Relaxed surfaces of Nb14S5 (Pnma)

Miller indices refer to the conventional cell with roughly a = 18.5 Å, b = 3.4 Å, c = 19.8 Å. A slab's termination, or an adsorbate's site, needn't be the most stable one. Unless it was free, the lattice is the bulk crystal's, which may come from another functional.

A (100) slab with H added as an adsorbate (1 H, 112 Nb and 40 S atoms), relaxed in r2SCAN with the first 130 atoms held:
153
Lattice="6.7794 0 0 0 19.852 0 0 0 35.1809" pbc="T T F"
S 2.542 1.786 6.322
S 5.932 1.786 6.322
Nb 0.847 3.808 6.547
Nb 4.237 3.808 6.547
Nb 2.542 5.967 7.114
Nb 5.932 5.967 7.114
Nb 0.847 8.163 7.877
Nb 4.237 8.163 7.877
Nb 0.847 0.875 8.023
Nb 4.237 0.875 8.023
S 0.847 18.073 8.36
S 4.237 18.073 8.36
Nb 2.542 3.056 8.638
Nb 5.932 3.056 8.638
Nb 2.542 10.194 9.031
Nb 5.932 10.194 9.031
S 0.847 14.725 9.225
S 4.237 14.725 9.225
Nb 0.847 5.12 9.296
Nb 4.237 5.12 9.296
Nb 2.542 16.568 9.47
Nb 5.932 16.568 9.47
S 2.542 0.656 9.897
S 5.932 0.656 9.897
Nb 2.542 7.189 9.973
Nb 5.932 7.189 9.973
Nb 0.847 12.133 10.287
Nb 4.237 12.133 10.287
Nb 0.847 18.787 10.741
Nb 4.237 18.787 10.741
Nb 0.847 2.271 10.822
Nb 4.237 2.271 10.822
Nb 0.847 9.028 11.094
Nb 4.237 9.028 11.094
S 0.847 6.362 11.619
S 4.237 6.362 11.619
Nb 2.542 4.457 11.714
Nb 5.932 4.457 11.714
Nb 0.847 15.406 11.675
Nb 4.237 15.406 11.675
S 2.542 13.437 11.769
S 5.932 13.437 11.769
Nb 2.542 10.786 12.265
Nb 5.932 10.786 12.265
Nb 2.542 1.004 12.644
Nb 5.932 1.004 12.644
Nb 2.542 17.553 12.613
Nb 5.932 17.553 12.613
Nb 2.542 7.493 13.124
Nb 5.932 7.493 13.124
Nb 0.847 12.619 13.474
Nb 4.237 12.619 13.474
S 0.847 19.16 13.493
S 4.237 19.16 13.493
Nb 0.847 3.301 13.98
Nb 4.237 3.301 13.98
S 2.542 5.167 14.091
S 5.932 5.167 14.091
Nb 2.542 14.716 14.167
Nb 5.932 14.716 14.167
Nb 0.847 9.548 14.284
Nb 4.237 9.548 14.284
Nb 0.847 16.825 14.797
Nb 4.237 16.825 14.797
S 2.542 1.754 15.04
S 5.932 1.754 15.04
Nb 2.542 19.162 15.431
Nb 5.932 19.162 15.431
Nb 0.847 6.38 15.54
Nb 4.237 6.38 15.54
S 2.542 8.321 15.647
S 5.932 8.321 15.647
Nb 2.542 11.546 15.691
Nb 5.932 11.546 15.691
Nb 0.847 13.939 16.322
Nb 4.237 13.939 16.322
Nb 2.542 4.013 16.359
Nb 5.932 4.013 16.359
Nb 0.847 1.62 16.99
Nb 4.237 1.62 16.99
S 0.847 18.247 17.034
S 4.237 18.247 17.034
Nb 2.542 16.306 17.14
Nb 5.932 16.306 17.14
Nb 0.847 9.236 17.25
Nb 4.237 9.236 17.25
S 0.847 11.68 17.641
S 4.237 11.68 17.641
Nb 2.542 6.899 17.884
Nb 5.932 6.899 17.884
Nb 2.542 19.474 18.397
Nb 5.932 19.474 18.397
Nb 0.847 4.79 18.514
Nb 4.237 4.79 18.514
S 0.847 15.093 18.59
S 4.237 15.093 18.59
Nb 2.542 13.227 18.701
Nb 5.932 13.227 18.701
Nb 2.542 2.693 19.207
Nb 5.932 2.693 19.207
S 2.542 9.234 19.188
S 5.932 9.234 19.188
Nb 0.847 17.419 19.557
Nb 4.237 17.419 19.557
Nb 0.847 10.93 20.037
Nb 4.237 10.93 20.037
Nb 0.847 7.627 20.068
Nb 4.237 7.627 20.068
Nb 0.847 0.86 20.416
Nb 4.237 0.86 20.416
S 0.847 3.511 20.912
S 4.237 3.511 20.912
Nb 2.542 5.48 21.006
Nb 5.932 5.48 21.006
Nb 0.847 14.383 20.967
Nb 4.237 14.383 20.967
S 2.542 16.288 21.061
S 5.932 16.288 21.061
Nb 2.542 18.954 21.587
Nb 5.932 18.954 21.587
Nb 2.542 8.861 21.94
Nb 5.932 8.861 21.94
Nb 2.542 12.197 21.859
Nb 5.932 12.197 21.859
Nb 2.542 2.207 22.394
Nb 5.932 2.207 22.394
Nb 0.847 17.115 22.708
Nb 4.237 17.115 22.708
S 0.847 10.582 22.784
S 4.237 10.582 22.784
Nb 0.847 6.639 23.208
Nb 4.237 6.639 23.206
Nb 2.538 15.041 23.399
Nb 5.936 15.041 23.399
S 2.542 4.797 23.456
S 5.932 4.797 23.456
Nb 0.847 0.279 23.649
Nb 4.237 0.261 23.651
Nb 4.237 12.968 24.028
Nb 0.847 12.966 24.071
S 2.544 8.144 24.32
S 5.93 8.144 24.32
Nb 2.561 10.796 24.661
Nb 5.913 10.796 24.661
Nb 2.543 18.115 24.79
Nb 5.931 18.115 24.79
Nb 0.847 15.885 25.54
Nb 4.237 15.843 25.584
Nb 2.534 13.718 26.197
Nb 5.941 13.718 26.197
S 0.847 11.609 26.362
S 4.237 11.765 26.355
H 0.847 14.551 27.039

A (100) slab (112 Nb and 40 S atoms), relaxed in HSE06+D4 with the first 130 atoms held:
152
Lattice="6.7794 0 0 0 19.852 0 0 0 35.1809" pbc="T T F"
S 2.542 1.786 6.322
S 5.932 1.786 6.322
Nb 0.847 3.808 6.547
Nb 4.237 3.808 6.547
Nb 2.542 5.967 7.114
Nb 5.932 5.967 7.114
Nb 0.847 8.163 7.877
Nb 4.237 8.163 7.877
Nb 0.847 0.875 8.023
Nb 4.237 0.875 8.023
S 0.847 18.073 8.36
S 4.237 18.073 8.36
Nb 2.542 3.056 8.638
Nb 5.932 3.056 8.638
Nb 2.542 10.194 9.031
Nb 5.932 10.194 9.031
S 0.847 14.725 9.225
S 4.237 14.725 9.225
Nb 0.847 5.12 9.296
Nb 4.237 5.12 9.296
Nb 2.542 16.568 9.47
Nb 5.932 16.568 9.47
S 2.542 0.656 9.897
S 5.932 0.656 9.897
Nb 2.542 7.189 9.973
Nb 5.932 7.189 9.973
Nb 0.847 12.133 10.287
Nb 4.237 12.133 10.287
Nb 0.847 18.787 10.741
Nb 4.237 18.787 10.741
Nb 0.847 2.271 10.822
Nb 4.237 2.271 10.822
Nb 0.847 9.028 11.094
Nb 4.237 9.028 11.094
S 0.847 6.362 11.619
S 4.237 6.362 11.619
Nb 2.542 4.457 11.714
Nb 5.932 4.457 11.714
Nb 0.847 15.406 11.675
Nb 4.237 15.406 11.675
S 2.542 13.437 11.769
S 5.932 13.437 11.769
Nb 2.542 10.786 12.265
Nb 5.932 10.786 12.265
Nb 2.542 1.004 12.644
Nb 5.932 1.004 12.644
Nb 2.542 17.553 12.613
Nb 5.932 17.553 12.613
Nb 2.542 7.493 13.124
Nb 5.932 7.493 13.124
Nb 0.847 12.619 13.474
Nb 4.237 12.619 13.474
S 0.847 19.16 13.493
S 4.237 19.16 13.493
Nb 0.847 3.301 13.98
Nb 4.237 3.301 13.98
S 2.542 5.167 14.091
S 5.932 5.167 14.091
Nb 2.542 14.716 14.167
Nb 5.932 14.716 14.167
Nb 0.847 9.548 14.284
Nb 4.237 9.548 14.284
Nb 0.847 16.825 14.797
Nb 4.237 16.825 14.797
S 2.542 1.754 15.04
S 5.932 1.754 15.04
Nb 2.542 19.162 15.431
Nb 5.932 19.162 15.431
Nb 0.847 6.38 15.54
Nb 4.237 6.38 15.54
S 2.542 8.321 15.647
S 5.932 8.321 15.647
Nb 2.542 11.546 15.691
Nb 5.932 11.546 15.691
Nb 0.847 13.939 16.322
Nb 4.237 13.939 16.322
Nb 2.542 4.013 16.359
Nb 5.932 4.013 16.359
Nb 0.847 1.62 16.99
Nb 4.237 1.62 16.99
S 0.847 18.247 17.034
S 4.237 18.247 17.034
Nb 2.542 16.306 17.14
Nb 5.932 16.306 17.14
Nb 0.847 9.236 17.25
Nb 4.237 9.236 17.25
S 0.847 11.68 17.641
S 4.237 11.68 17.641
Nb 2.542 6.899 17.884
Nb 5.932 6.899 17.884
Nb 2.542 19.474 18.397
Nb 5.932 19.474 18.397
Nb 0.847 4.79 18.514
Nb 4.237 4.79 18.514
S 0.847 15.093 18.59
S 4.237 15.093 18.59
Nb 2.542 13.227 18.701
Nb 5.932 13.227 18.701
Nb 2.542 2.693 19.207
Nb 5.932 2.693 19.207
S 2.542 9.234 19.188
S 5.932 9.234 19.188
Nb 0.847 17.419 19.557
Nb 4.237 17.419 19.557
Nb 0.847 10.93 20.037
Nb 4.237 10.93 20.037
Nb 0.847 7.627 20.068
Nb 4.237 7.627 20.068
Nb 0.847 0.86 20.416
Nb 4.237 0.86 20.416
S 0.847 3.511 20.912
S 4.237 3.511 20.912
Nb 2.542 5.48 21.006
Nb 5.932 5.48 21.006
Nb 0.847 14.383 20.967
Nb 4.237 14.383 20.967
S 2.542 16.288 21.061
S 5.932 16.288 21.061
Nb 2.542 18.954 21.587
Nb 5.932 18.954 21.587
Nb 2.542 8.861 21.94
Nb 5.932 8.861 21.94
Nb 2.542 12.197 21.859
Nb 5.932 12.197 21.859
Nb 2.542 2.207 22.394
Nb 5.932 2.207 22.394
Nb 0.847 17.115 22.708
Nb 4.237 17.115 22.708
S 0.847 10.582 22.784
S 4.237 10.582 22.784
Nb 0.847 6.65 23.179
Nb 4.237 6.65 23.179
Nb 2.542 15.034 23.348
Nb 5.932 15.034 23.348
S 2.542 4.814 23.416
S 5.932 4.814 23.416
Nb 0.847 0.264 23.589
Nb 4.237 0.264 23.589
Nb 0.847 12.956 23.998
Nb 4.237 12.956 23.998
S 2.542 8.147 24.285
S 5.932 8.147 24.285
Nb 2.542 10.79 24.622
Nb 5.932 10.79 24.622
Nb 2.542 18.045 24.762
Nb 5.932 18.045 24.762
Nb 0.847 15.861 25.499
Nb 4.237 15.861 25.499
Nb 2.542 13.692 26.048
Nb 5.932 13.692 26.048
S 0.847 11.721 26.292
S 4.237 11.721 26.292

A (100) slab with H added as an adsorbate (1 H, 112 Nb and 40 S atoms), relaxed in HSE06+D4 with the first 130 atoms held:
153
Lattice="6.7794 0 0 0 19.852 0 0 0 35.1809" pbc="T T F"
S 2.542 1.786 6.322
S 5.932 1.786 6.322
Nb 0.847 3.808 6.547
Nb 4.237 3.808 6.547
Nb 2.542 5.967 7.114
Nb 5.932 5.967 7.114
Nb 0.847 8.163 7.877
Nb 4.237 8.163 7.877
Nb 0.847 0.875 8.023
Nb 4.237 0.875 8.023
S 0.847 18.073 8.36
S 4.237 18.073 8.36
Nb 2.542 3.056 8.638
Nb 5.932 3.056 8.638
Nb 2.542 10.194 9.031
Nb 5.932 10.194 9.031
S 0.847 14.725 9.225
S 4.237 14.725 9.225
Nb 0.847 5.12 9.296
Nb 4.237 5.12 9.296
Nb 2.542 16.568 9.47
Nb 5.932 16.568 9.47
S 2.542 0.656 9.897
S 5.932 0.656 9.897
Nb 2.542 7.189 9.973
Nb 5.932 7.189 9.973
Nb 0.847 12.133 10.287
Nb 4.237 12.133 10.287
Nb 0.847 18.787 10.741
Nb 4.237 18.787 10.741
Nb 0.847 2.271 10.822
Nb 4.237 2.271 10.822
Nb 0.847 9.028 11.094
Nb 4.237 9.028 11.094
S 0.847 6.362 11.619
S 4.237 6.362 11.619
Nb 2.542 4.457 11.714
Nb 5.932 4.457 11.714
Nb 0.847 15.406 11.675
Nb 4.237 15.406 11.675
S 2.542 13.437 11.769
S 5.932 13.437 11.769
Nb 2.542 10.786 12.265
Nb 5.932 10.786 12.265
Nb 2.542 1.004 12.644
Nb 5.932 1.004 12.644
Nb 2.542 17.553 12.613
Nb 5.932 17.553 12.613
Nb 2.542 7.493 13.124
Nb 5.932 7.493 13.124
Nb 0.847 12.619 13.474
Nb 4.237 12.619 13.474
S 0.847 19.16 13.493
S 4.237 19.16 13.493
Nb 0.847 3.301 13.98
Nb 4.237 3.301 13.98
S 2.542 5.167 14.091
S 5.932 5.167 14.091
Nb 2.542 14.716 14.167
Nb 5.932 14.716 14.167
Nb 0.847 9.548 14.284
Nb 4.237 9.548 14.284
Nb 0.847 16.825 14.797
Nb 4.237 16.825 14.797
S 2.542 1.754 15.04
S 5.932 1.754 15.04
Nb 2.542 19.162 15.431
Nb 5.932 19.162 15.431
Nb 0.847 6.38 15.54
Nb 4.237 6.38 15.54
S 2.542 8.321 15.647
S 5.932 8.321 15.647
Nb 2.542 11.546 15.691
Nb 5.932 11.546 15.691
Nb 0.847 13.939 16.322
Nb 4.237 13.939 16.322
Nb 2.542 4.013 16.359
Nb 5.932 4.013 16.359
Nb 0.847 1.62 16.99
Nb 4.237 1.62 16.99
S 0.847 18.247 17.034
S 4.237 18.247 17.034
Nb 2.542 16.306 17.14
Nb 5.932 16.306 17.14
Nb 0.847 9.236 17.25
Nb 4.237 9.236 17.25
S 0.847 11.68 17.641
S 4.237 11.68 17.641
Nb 2.542 6.899 17.884
Nb 5.932 6.899 17.884
Nb 2.542 19.474 18.397
Nb 5.932 19.474 18.397
Nb 0.847 4.79 18.514
Nb 4.237 4.79 18.514
S 0.847 15.093 18.59
S 4.237 15.093 18.59
Nb 2.542 13.227 18.701
Nb 5.932 13.227 18.701
Nb 2.542 2.693 19.207
Nb 5.932 2.693 19.207
S 2.542 9.234 19.188
S 5.932 9.234 19.188
Nb 0.847 17.419 19.557
Nb 4.237 17.419 19.557
Nb 0.847 10.93 20.037
Nb 4.237 10.93 20.037
Nb 0.847 7.627 20.068
Nb 4.237 7.627 20.068
Nb 0.847 0.86 20.416
Nb 4.237 0.86 20.416
S 0.847 3.511 20.912
S 4.237 3.511 20.912
Nb 2.542 5.48 21.006
Nb 5.932 5.48 21.006
Nb 0.847 14.383 20.967
Nb 4.237 14.383 20.967
S 2.542 16.288 21.061
S 5.932 16.288 21.061
Nb 2.542 18.954 21.587
Nb 5.932 18.954 21.587
Nb 2.542 8.861 21.94
Nb 5.932 8.861 21.94
Nb 2.542 12.197 21.859
Nb 5.932 12.197 21.859
Nb 2.542 2.207 22.394
Nb 5.932 2.207 22.394
Nb 0.847 17.115 22.708
Nb 4.237 17.115 22.708
S 0.847 10.582 22.784
S 4.237 10.582 22.784
Nb 0.847 6.645 23.178
Nb 4.237 6.647 23.178
S 2.543 4.813 23.419
S 5.932 4.813 23.419
Nb 2.538 15.025 23.352
Nb 5.936 15.025 23.352
Nb 0.847 0.272 23.588
Nb 4.237 0.252 23.583
Nb 0.847 12.946 24.026
Nb 4.237 12.945 23.984
S 2.542 8.143 24.284
S 5.933 8.143 24.284
Nb 2.551 10.78 24.624
Nb 5.924 10.78 24.624
Nb 2.541 18.068 24.75
Nb 5.933 18.068 24.75
Nb 0.847 15.848 25.465
Nb 4.237 15.808 25.514
Nb 2.538 13.694 26.114
Nb 5.937 13.694 26.114
S 0.847 11.62 26.298
S 4.237 11.757 26.275
H 0.847 14.519 26.943

A (100) slab with H added as an adsorbate (1 H, 112 Nb and 40 S atoms), relaxed in HSE06+D4 with the first 130 atoms held:
153
Lattice="6.7794 0 0 0 19.852 0 0 0 35.1809" pbc="T T F"
S 2.542 1.786 6.322
S 5.932 1.786 6.322
Nb 0.847 3.808 6.547
Nb 4.237 3.808 6.547
Nb 2.542 5.967 7.114
Nb 5.932 5.967 7.114
Nb 0.847 8.163 7.877
Nb 4.237 8.163 7.877
Nb 0.847 0.875 8.023
Nb 4.237 0.875 8.023
S 0.847 18.073 8.36
S 4.237 18.073 8.36
Nb 2.542 3.056 8.638
Nb 5.932 3.056 8.638
Nb 2.542 10.194 9.031
Nb 5.932 10.194 9.031
S 0.847 14.725 9.225
S 4.237 14.725 9.225
Nb 0.847 5.12 9.296
Nb 4.237 5.12 9.296
Nb 2.542 16.568 9.47
Nb 5.932 16.568 9.47
S 2.542 0.656 9.897
S 5.932 0.656 9.897
Nb 2.542 7.189 9.973
Nb 5.932 7.189 9.973
Nb 0.847 12.133 10.287
Nb 4.237 12.133 10.287
Nb 0.847 18.787 10.741
Nb 4.237 18.787 10.741
Nb 0.847 2.271 10.822
Nb 4.237 2.271 10.822
Nb 0.847 9.028 11.094
Nb 4.237 9.028 11.094
S 0.847 6.362 11.619
S 4.237 6.362 11.619
Nb 2.542 4.457 11.714
Nb 5.932 4.457 11.714
Nb 0.847 15.406 11.675
Nb 4.237 15.406 11.675
S 2.542 13.437 11.769
S 5.932 13.437 11.769
Nb 2.542 10.786 12.265
Nb 5.932 10.786 12.265
Nb 2.542 1.004 12.644
Nb 5.932 1.004 12.644
Nb 2.542 17.553 12.613
Nb 5.932 17.553 12.613
Nb 2.542 7.493 13.124
Nb 5.932 7.493 13.124
Nb 0.847 12.619 13.474
Nb 4.237 12.619 13.474
S 0.847 19.16 13.493
S 4.237 19.16 13.493
Nb 0.847 3.301 13.98
Nb 4.237 3.301 13.98
S 2.542 5.167 14.091
S 5.932 5.167 14.091
Nb 2.542 14.716 14.167
Nb 5.932 14.716 14.167
Nb 0.847 9.548 14.284
Nb 4.237 9.548 14.284
Nb 0.847 16.825 14.797
Nb 4.237 16.825 14.797
S 2.542 1.754 15.04
S 5.932 1.754 15.04
Nb 2.542 19.162 15.431
Nb 5.932 19.162 15.431
Nb 0.847 6.38 15.54
Nb 4.237 6.38 15.54
S 2.542 8.321 15.647
S 5.932 8.321 15.647
Nb 2.542 11.546 15.691
Nb 5.932 11.546 15.691
Nb 0.847 13.939 16.322
Nb 4.237 13.939 16.322
Nb 2.542 4.013 16.359
Nb 5.932 4.013 16.359
Nb 0.847 1.62 16.99
Nb 4.237 1.62 16.99
S 0.847 18.247 17.034
S 4.237 18.247 17.034
Nb 2.542 16.306 17.14
Nb 5.932 16.306 17.14
Nb 0.847 9.236 17.25
Nb 4.237 9.236 17.25
S 0.847 11.68 17.641
S 4.237 11.68 17.641
Nb 2.542 6.899 17.884
Nb 5.932 6.899 17.884
Nb 2.542 19.474 18.397
Nb 5.932 19.474 18.397
Nb 0.847 4.79 18.514
Nb 4.237 4.79 18.514
S 0.847 15.093 18.59
S 4.237 15.093 18.59
Nb 2.542 13.227 18.701
Nb 5.932 13.227 18.701
Nb 2.542 2.693 19.207
Nb 5.932 2.693 19.207
S 2.542 9.234 19.188
S 5.932 9.234 19.188
Nb 0.847 17.419 19.557
Nb 4.237 17.419 19.557
Nb 0.847 10.93 20.037
Nb 4.237 10.93 20.037
Nb 0.847 7.627 20.068
Nb 4.237 7.627 20.068
Nb 0.847 0.86 20.416
Nb 4.237 0.86 20.416
S 0.847 3.511 20.912
S 4.237 3.511 20.912
Nb 2.542 5.48 21.006
Nb 5.932 5.48 21.006
Nb 0.847 14.383 20.967
Nb 4.237 14.383 20.967
S 2.542 16.288 21.061
S 5.932 16.288 21.061
Nb 2.542 18.954 21.587
Nb 5.932 18.954 21.587
Nb 2.542 8.861 21.94
Nb 5.932 8.861 21.94
Nb 2.542 12.197 21.859
Nb 5.932 12.197 21.859
Nb 2.542 2.207 22.394
Nb 5.932 2.207 22.394
Nb 0.847 17.115 22.708
Nb 4.237 17.115 22.708
S 0.847 10.582 22.784
S 4.237 10.582 22.784
Nb 0.848 6.643 23.176
Nb 4.237 6.643 23.176
Nb 2.542 15.03 23.35
Nb 5.932 15.028 23.336
S 2.542 4.809 23.418
S 5.932 4.81 23.419
Nb 0.841 0.26 23.595
Nb 4.243 0.26 23.595
Nb 0.852 12.951 24.002
Nb 4.233 12.951 24.002
S 2.542 8.136 24.283
S 5.932 8.139 24.282
Nb 2.542 10.758 24.614
Nb 5.932 10.777 24.611
Nb 2.542 18.094 24.729
Nb 5.932 18.068 24.763
Nb 0.832 15.849 25.505
Nb 4.253 15.849 25.505
Nb 5.932 13.691 26.047
Nb 2.542 13.683 26.078
S 0.859 11.713 26.282
S 4.226 11.713 26.282
H 2.542 15.558 26.626
